Relaxed structures: amorphous Mg38Si31B19Al12 oxide

A learned potential made each cell by melting and quenching, and DFT then relaxed it at 0 K.

A cell of the glass, with its volume free (Al5B7Mg15O57Si12), relaxed in r2SCAN+rVV10:
96
Lattice="10.3907 0 0 0 10.3907 0 0 0 10.3907" pbc="T T T"
O 0.989 8.384 0.07
Si 1.205 2.301 0.153
Si 6.279 7.041 0.317
O 2.71 1.66 0.386
Mg 6.581 3.966 0.641
O 7.233 5.81 0.647
O 4.703 6.556 0.578
O 4.949 0.636 0.662
O 8.745 8.091 0.72
Mg 9.204 4.984 0.937
Mg 8.98 0.795 1.099
O 0.833 3.363 1.305
Si 3.567 0.683 1.458
O 6.317 8.26 1.484
O 2.945 9.583 1.63
Al 1.895 5.475 1.683
Al 1.608 8.442 1.746
O 0.236 6.034 1.79
Si 7.89 8.468 2.088
O 6.196 3.139 2.315
Mg 4.334 8.002 2.308
O 2.551 7.088 2.378
O 8.251 9.967 2.485
O 9.017 3.817 2.579
O 3.014 4.529 2.579
O 10.219 1.221 2.759
O 0.256 8.755 2.762
O 3.533 1.468 2.873
Al 0.109 2.92 2.897
Mg 4.356 3.249 2.995
O 8.122 7.341 3.191
Al 7.541 3.428 3.362
Mg 10.014 6.977 3.352
Al 10.025 10.134 3.667
O 4.436 9.326 3.892
O 4.928 6.888 4.043
Mg 3.388 5.68 4.061
Mg 3.123 0.313 4.356
O 0.998 3.201 4.382
O 6.972 4.724 4.375
O 7.916 2.161 4.519
O 1.319 10.017 4.819
O 4.398 4.144 4.868
Mg 7.58 6.483 4.93
Si 5.105 8.256 4.865
O 9.504 5.963 5.04
O 9.062 9.794 5.096
O 6.718 8.492 5.16
O 1.686 5.348 5.25
B 1.455 3.916 5.386
O 0.782 7.771 5.355
B 7.103 1.948 5.526
Si 5.843 4.445 5.514
B 1.372 8.981 5.69
Si 7.676 9.671 5.819
Si 0.431 6.267 5.862
O 6.809 0.664 6.012
O 6.255 2.91 6.123
O 3.871 0.36 6.151
O 4.479 8.201 6.403
O 6.094 5.715 6.458
O 1.693 3.509 6.678
O 2.06 8.93 6.902
Mg 5.071 1.593 7.032
Si 3.598 9.485 7.12
O 7.874 9.134 7.34
O 0.409 5.974 7.466
O 8.538 6.84 7.632
O 1.31 0.915 7.702
Mg 5.307 6.9 7.748
Si 2.003 2.312 7.782
B 8.651 8.167 7.895
O 3.592 2.402 8.012
O 8.981 4.481 8.063
B 9.433 5.809 8.217
O 8.25 2.22 8.293
Mg 1.891 5.071 8.448
O 3.853 5.798 8.461
O 4.132 9.621 8.595
O 6.053 1.387 8.698
O 9.664 8.603 8.751
B 8.549 3.445 8.863
B 7.41 1.35 9.006
Mg 0.671 10.076 8.998
O 1.367 3.153 9.118
O 6.267 7.795 9.284
O 9.808 6.141 9.627
Mg 4.468 2.113 9.729
Mg 5.835 9.881 9.674
O 7.76 0.45 9.957
Si 3.984 5.383 10.03
Si 9.953 7.691 10.14
O 8.345 3.552 10.215
O 4.807 4.002 10.236
O 0.209 1.047 10.365
O 2.396 5.364 10.385

A cell of the glass, with its volume free (Al4B8Mg15O59Si13), relaxed in r2SCAN+rVV10:
99
Lattice="10.4724 0 0 0 10.4724 0 0 0 10.4724" pbc="T T T"
O 2.116 1.527 0.153
Mg 2.805 10.236 0.243
O 10.117 2.662 0.263
Mg 5.1 3.836 0.401
O 1.631 4.221 0.386
Mg 8.846 4.65 0.391
O 7.76 6.326 1.034
O 10.25 0.1 1.057
Al 6.774 0.496 1.074
O 2.634 6.556 1.08
Mg 9.453 7.337 1.079
Si 9.83 1.602 1.538
O 5.731 1.862 1.565
B 2.055 7.681 1.649
O 8.19 1.487 1.707
O 3.739 3.028 1.812
O 5.371 5.223 1.783
B 4.374 1.87 1.945
O 2.958 8.771 1.871
O 0.771 7.792 1.975
O 6.521 9.545 2.014
O 3.876 0.585 2.23
Si 6.771 5.844 2.152
O 9.811 4.857 2.261
Mg 1.109 3.941 2.437
O 8.829 8.359 2.748
O 0.189 2.207 2.763
Mg 7 2.592 3.011
O 7.544 4.612 2.978
Si 2.968 9.964 3.016
Si 7.348 8.752 3.106
Mg 4.273 4.438 3.236
B 8.972 4.529 3.283
O 6.542 7.199 3.29
Mg 0.027 9.177 3.302
O 1.508 10.465 3.291
O 2.416 4.422 3.795
O 5.386 3.044 4.039
O 4.659 6.056 4.309
B 5.534 7.045 4.371
O 9.694 0.081 4.509
O 9.217 3.959 4.455
O 3.468 9.399 4.482
O 7.183 9.658 4.487
Mg 0.789 1.347 4.616
O 7.736 1.797 4.723
Si 8.253 0.299 5.111
O 0.896 8.391 5.097
B 5.502 2.46 5.26
Si 2.153 4.547 5.378
O 5.557 7.897 5.396
O 9.216 6.861 5.54
O 4.985 1.257 5.608
O 1.287 5.933 5.566
Mg 5.226 9.8 5.623
O 1.28 3.213 5.743
Al 8.03 3.414 5.733
Si 2.21 9.31 5.67
Si 0.288 7.116 5.942
O 1.722 0.268 6.079
Mg 4.101 6.688 6.187
O 6.243 3.1 6.293
O 7.778 5.064 6.323
O 3.387 4.779 6.417
B 8.245 6.277 6.364
O 2.923 8.278 6.724
O 8.16 0.02 6.75
O 9.301 2.58 6.816
Al 0.331 3.409 7.192
O 7.731 7.166 7.347
Mg 5.718 1.544 7.507
O 10.351 5.015 7.63
O 0.212 7.517 7.588
O 5.365 10.105 7.575
O 5.428 6.296 7.667
Al 8.816 1.265 7.85
Mg 4.658 4.49 7.923
B 6.44 7.107 7.947
Mg 8.386 8.85 8.281
O 7.473 1.985 8.63
O 1.192 2.874 8.56
Si 0.247 6.185 8.635
Mg 2.424 8.301 8.603
O 9.778 0.266 8.836
O 6.434 8.154 8.873
O 5.392 2.932 8.968
Si 5.428 9.465 9.047
O 1.858 6.331 9.069
B 6.759 2.928 9.304
O 3.956 9.112 9.583
O 3.92 4.944 9.748
O 1.322 9.281 9.837
O 6.27 0.006 9.978
O 9.918 6.051 9.994
Si 1.236 2.725 10.132
O 9.19 8.65 10.071
Si 10.299 9.816 10.068
O 7.177 3.757 10.283
Si 2.563 5.497 10.333

A cell of the glass, with its volume free (Al5B7Mg15O57Si12), relaxed in r2SCAN+rVV10:
96
Lattice="10.3757 0 0 0 10.3757 0 0 0 10.3757" pbc="T T T"
O 1.326 7.51 0.021
Si 5.292 6.792 0.19
O 9.108 4.762 0.607
O 5.857 5.329 0.617
O 0.347 9.621 0.61
Mg 5.042 9.701 0.689
Mg 10.161 1.019 1.302
O 6.817 2.853 1.297
Mg 2.733 7.441 1.306
O 4.656 7.82 1.278
Si 2.671 1.607 1.447
O 3.127 3.237 1.433
O 6.798 10.329 1.403
Mg 5.03 3.915 1.693
O 1.024 4.257 1.711
B 2.374 4.389 1.75
O 4.028 0.808 1.799
O 9.636 7.24 1.849
Si 9.81 4.304 1.971
O 3.069 5.514 2.093
Al 10.372 8.796 2.092
O 1.41 1.333 2.42
O 9.269 2.788 2.395
O 9.205 10.075 2.647
Si 7.633 2.77 2.729
O 1.626 8.6 2.821
Si 7.57 10.171 2.806
B 9.58 6.662 3.061
O 9.598 5.313 3.226
Mg 5.027 1.321 3.428
O 7.26 1.338 3.458
O 4.913 3.219 3.511
O 7.376 4.018 3.686
O 6.835 9.088 3.724
Mg 3.552 5.957 4.028
O 3.919 8.103 3.954
O 9.622 7.537 4.156
Mg 1.047 0.916 4.339
Si 2.332 8.441 4.306
Al 5.934 4.05 4.622
Al 5.32 8.959 4.582
O 2.459 4.527 4.837
O 4.769 0.188 4.931
O 1.947 6.985 4.858
O 2.32 2.141 5.173
O 5.064 5.474 5.203
O 1.966 9.699 5.274
O 9.884 0.556 5.514
B 2.1 3.414 5.558
Si 9.434 6.968 5.665
O 7.843 6.74 5.837
O 10.274 5.63 5.87
Al 1.656 5.672 6.021
Mg 3.47 0.916 6.205
O 8.954 3.047 6.248
O 5.678 8.329 6.196
O 6.038 3.485 6.348
Si 8.986 1.496 6.47
O 7.36 1.105 6.681
O 1.491 3.817 6.755
Al 5.096 4.934 6.905
Si 6.73 7.274 6.868
O 9.936 8.003 6.873
Mg 0.546 9.894 7.016
Mg 9.903 4.3 7.302
Mg 6.077 10.024 7.274
O 5.014 1.315 7.448
Si 6.323 2.241 7.395
O 2.465 6.389 7.402
O 6.117 6.064 7.7
O 2.302 1.088 7.783
O 9.599 0.971 7.944
O 7.436 8.347 7.892
O 3.938 4.353 8.053
B 9.726 7.405 8.197
O 9.607 6.058 8.352
Mg 1.885 2.997 8.565
Si 3.028 5.596 8.691
O 6.864 2.763 8.837
O 10.283 3.066 8.845
O 1.34 9.449 8.83
B 9.654 1.889 9.027
Si 2.507 0.186 9.129
B 6.911 8.659 9.156
O 9.743 8.241 9.258
O 6.547 9.957 9.273
O 1.891 4.827 9.539
O 3.998 6.551 9.589
O 3.849 9.883 9.575
B 0.622 8.681 9.904
O 6.569 7.637 9.98
Mg 0.212 5.88 10.095
O 9.071 1.529 10.201
Mg 7.362 4.229 10.222
Mg 7.168 1.218 10.258
O 2.121 1.402 10.27

A cell of the glass, with its volume free (Al5B7Mg15O57Si12), relaxed in r2SCAN+rVV10:
96
Lattice="10.574 0 0 0 10.574 0 0 0 10.574" pbc="T T T"
Mg 3.165 8.032 0.076
Mg 8.356 0.336 0.198
B 2.696 0.414 0.233
O 10.462 3.608 0.178
O 0.929 7.489 0.186
O 2.31 9.7 0.393
O 4.007 0.707 0.54
O 2.29 4.005 0.525
O 8.486 6.679 0.638
Mg 0.398 9.478 0.625
O 7.955 3.707 0.891
O 6.58 0.604 0.97
Mg 4.048 5.167 1.148
B 5.802 7.274 1.051
O 9.074 9.307 1.282
Si 0.915 3.983 1.417
O 6.629 8.305 1.514
O 5.841 6.022 1.62
O 2.901 6.718 1.589
Si 8.231 7.977 1.559
Si 1.308 6.871 1.657
O 8.911 1.77 1.916
B 8.389 3.039 2.046
Mg 7.707 5.443 2.047
O 0.589 5.456 2.026
O 0.838 2.9 2.596
O 0.518 10.557 2.633
Mg 6.242 0.444 2.842
O 0.795 7.979 2.784
Al 10.359 1.557 2.925
O 3.967 3.976 2.96
O 8.479 7.22 3.026
B 4.891 3.11 3.103
O 8.397 3.856 3.126
O 5.828 2.296 3.201
Si 0.572 9.308 3.662
O 7.099 9.45 3.967
B 5.749 9.103 4.11
O 4.899 10.146 4.082
O 5.367 7.808 4.337
Al 8.292 8.216 4.414
O 9.615 1.572 4.512
O 9.723 9.318 4.598
Mg 3.036 4.325 4.81
O 1.681 9.528 4.813
Mg 8.753 3.29 4.945
O 3.258 6.175 4.94
Si 4.349 7.156 5.43
Al 9.475 0.287 5.656
O 4.281 3.083 5.769
O 7.021 3.525 5.763
O 7.945 7.361 5.862
O 1.612 3.757 6.016
Mg 4.689 10.335 6.063
O 3.708 8.428 6.336
Si 1.697 10.099 6.341
Si 5.746 2.76 6.385
O 0.364 0.356 6.639
O 2.954 0.478 6.606
O 5.932 1.163 6.563
O 9.566 4.021 6.555
O 5.396 6.604 6.575
Mg 2.748 2.403 6.898
Si 6.756 7.547 6.918
O 8.451 0.534 6.999
O 6.256 9.106 6.972
Si 0.504 4.159 7.161
Mg 7.753 4.419 7.39
O 1.685 8.818 7.415
B 2.93 8.205 7.473
Al 6.947 0.004 7.832
O 5.845 3.526 7.907
O 0.771 5.507 7.974
O 0.773 2.836 8.244
Mg 10.044 1.18 8.311
O 7.02 6.726 8.288
O 3.209 7.496 8.573
O 9.651 8 8.643
O 3.378 2.93 8.697
Mg 0.888 7.248 8.725
Mg 5.063 6.634 8.864
O 5.711 0.47 9.02
B 9.252 9.242 9.037
O 8.586 4.606 9.112
O 7.937 9.657 9.108
Si 4.812 3.549 9.193
Mg 8.606 6.534 9.346
O 10.177 10.169 9.523
O 8.737 1.962 9.578
Al 1.874 2.925 9.694
O 4.583 5.021 9.747
Si 8.923 3.443 10.145
O 1.778 1.337 10.393
O 5.442 2.698 10.411
Si 5.458 1.048 10.483
O 5.014 7.592 10.562

A cell of the glass, with its volume free (Al5B9Mg15O60Si12), relaxed in r2SCAN+rVV10:
101
Lattice="10.599 0 0 0 10.599 0 0 0 10.599" pbc="T T T"
Si 4.562 7.238 0.005
B 7.681 1.641 0.128
B 7.309 4.088 0.074
B 0.182 9.797 0.055
O 0.075 6.14 0.173
O 1.464 9.424 0.262
Si 4.205 10.441 0.481
O 5.562 0.656 0.709
O 6.325 4.411 0.906
O 9.848 10.005 1.056
O 9.802 3.755 1.216
Mg 1.825 5.974 1.299
O 5.255 6.736 1.39
Mg 9.252 7.211 1.436
O 7.489 1.611 1.506
B 6.37 0.874 1.818
O 3.514 10.123 1.93
O 2.279 4.202 2.022
Si 6.335 5.645 2.023
Al 2.023 9.164 1.994
O 7.754 6.327 2.28
O 2.039 7.498 2.446
B 9.951 4.199 2.497
Si 9.942 9.848 2.742
O 10.393 5.445 2.809
O 6.039 0.408 3.014
B 2.95 3.845 3.007
O 9.324 8.391 3.008
O 0.908 10.002 3.028
O 5.991 4.895 3.384
O 9.023 0.352 3.488
O 9.713 3.437 3.651
Mg 4.262 0.034 3.857
O 3.711 3.519 3.967
Mg 8.039 7.322 4.01
Mg 2.321 7.132 4.337
Al 9.375 1.814 4.409
O 6.389 8.206 4.477
Mg 7.165 10.571 4.534
Al 4.822 4.771 4.598
Al 10.373 4.945 4.601
O 4.18 6.392 4.587
O 3.785 8.817 4.645
O 1.549 5.212 4.846
O 2.785 0.743 4.985
O 9.149 6.079 5.136
Si 4.965 7.778 5.103
O 0.235 1.611 5.261
O 7.87 1.837 5.316
O 5.434 0.307 5.462
O 1.402 8.101 5.813
Si 1.688 1.464 5.895
Mg 2.665 9.612 6.036
O 5.104 4.487 6.276
O 8.555 8.084 6.282
O 2.132 2.975 6.411
O 10.506 4.351 6.414
Si 1.571 4.498 6.356
O 8.224 10.343 6.418
Si 9.201 6.634 6.675
O 5.057 7.517 6.721
Si 7.728 1.432 6.944
Si 5.043 0.587 6.97
B 8.102 9.142 7.012
B 1.135 7.774 7.09
O 1.556 0.366 7.169
O 4.415 2.062 7.333
O 6.987 3.046 7.327
Si 5.411 3.393 7.447
O 2.4 5.448 7.365
O 0.028 6.954 7.433
O 4.104 10.001 7.582
O 9.09 1.864 7.69
Mg 8.912 3.829 7.679
O 8.316 5.792 7.715
Mg 4.398 5.851 7.69
O 6.458 0.673 7.766
Mg 0 0.92 8.235
O 1.906 8.139 8.165
Mg 5.458 8.684 8.246
O 7.571 8.883 8.281
O 4.78 4.079 8.756
Mg 2.438 9.941 8.856
O 1.216 2.128 9.142
Mg 1.671 6.251 9.077
Mg 3.279 2.636 9.217
O 10.255 3.965 9.238
Mg 7.539 6.801 9.253
O 5.504 6.91 9.284
B 0.985 3.411 9.405
O 10.249 9.91 9.367
O 1.952 4.26 9.783
Al 8.485 9.551 9.808
O 7.955 0.562 10.011
O 3.389 0.696 9.988
O 7.615 2.897 10.115
O 8.209 5.15 10.308
O 3.076 6.659 10.439
O 4.528 8.93 10.382
O 8.333 8.006 10.538
Si 9.804 4.799 10.551

A cell of the glass, with its volume free (Al5B7Mg16O60Si13), relaxed in r2SCAN+rVV10:
101
Lattice="10.6852 0 0 0 10.6852 0 0 0 10.6852" pbc="T T T"
O 6.992 3.956 0.141
O 0.66 9.904 0.15
Si 9.479 1.702 0.298
O 8.774 6.196 0.321
O 5.609 7.194 0.28
O 2.398 0.857 0.369
B 5.317 8.499 0.503
O 9.638 3.212 0.946
O 2.817 8.471 0.895
O 4.595 3.465 0.998
Al 10.305 6.396 1.125
Mg 7.204 6.6 1.281
O 3.386 5.83 1.393
O 9.371 0.664 1.541
Si 6.195 3.742 1.539
O 9.63 8.168 1.654
O 5.699 9.09 1.708
Al 10.275 9.838 1.756
Mg 2.829 10.25 1.808
Si 2.698 7.182 1.898
O 1.115 6.944 2.053
Mg 3.102 4.052 2.224
Si 10.411 3.686 2.318
O 6.292 5.174 2.354
O 4.412 0.335 2.507
O 6.662 2.523 2.475
O 1.296 3.38 2.461
B 5.559 10.255 2.463
O 10.073 5.266 2.588
B 8.752 8.394 2.748
O 1.079 10.077 2.685
Mg 8.14 1.263 3.141
O 7.701 7.598 3.059
O 3.299 7.725 3.319
O 6.566 10.635 3.297
O 9.071 9.566 3.376
O 9.738 2.874 3.552
Mg 5.215 1.823 3.681
Mg 0.594 6.35 3.853
O 3.939 3.437 3.966
Mg 6.409 6.266 4.046
B 0.852 9.74 4.003
O 0.902 8.469 4.404
Mg 7.101 9.157 4.535
O 1.949 5.028 4.641
Mg 0.796 3.347 4.687
O 4.467 5.857 4.791
Si 3.972 7.465 4.804
O 5.452 8.084 4.792
O 0.634 0.109 4.853
Mg 8.55 3.726 4.89
O 7.738 1.986 4.956
Si 3.468 4.573 5.025
O 7.951 5.614 5.108
O 5.275 1.584 5.648
O 10.404 6.719 5.625
O 1.895 2.223 5.771
O 2.834 7.632 5.959
Si 1.318 0.789 6.125
Si 6.811 1.323 6.102
O 10.114 3.824 6.072
Si 8.821 6.565 6.118
Al 1.07 7.889 6.061
O 7.151 10.396 6.098
O 8.093 8.008 6.303
O 2.687 0.034 6.599
Mg 3.696 1.909 6.648
O 3.688 4.15 6.613
O 0.399 9.025 7.147
O 0.205 0.755 7.32
Al 7.751 9.367 7.392
O 7.233 1.946 7.53
Si 10.054 4.53 7.52
O 8.967 5.777 7.538
B 10.405 10.102 7.517
B 3.188 10.245 7.821
O 0.816 5.165 7.928
O 4.533 10.427 7.884
O 9.172 10.162 8.045
Mg 9.104 1.611 8.187
Si 3.818 4.063 8.269
O 3.353 2.533 8.538
O 9.5 3.53 8.644
O 6.786 9.502 8.79
O 2.398 9.868 8.812
O 5.283 4.289 8.871
O 2.969 5.13 9.242
Si 5.487 10.305 9.225
Mg 6.617 2.656 9.299
Si 1.406 5.73 9.337
O 1.519 7.326 9.327
O 5.517 1.099 9.871
O 8.284 1.646 9.975
Al 1.935 8.797 10.064
O 0.226 1.463 10.206
Mg 8.831 4.482 10.244
O 4.716 9.312 10.252
Mg 3.879 1.981 10.41
Mg 4.668 5.452 10.541
B 1.15 0.562 10.642
O 0.527 5.317 10.614
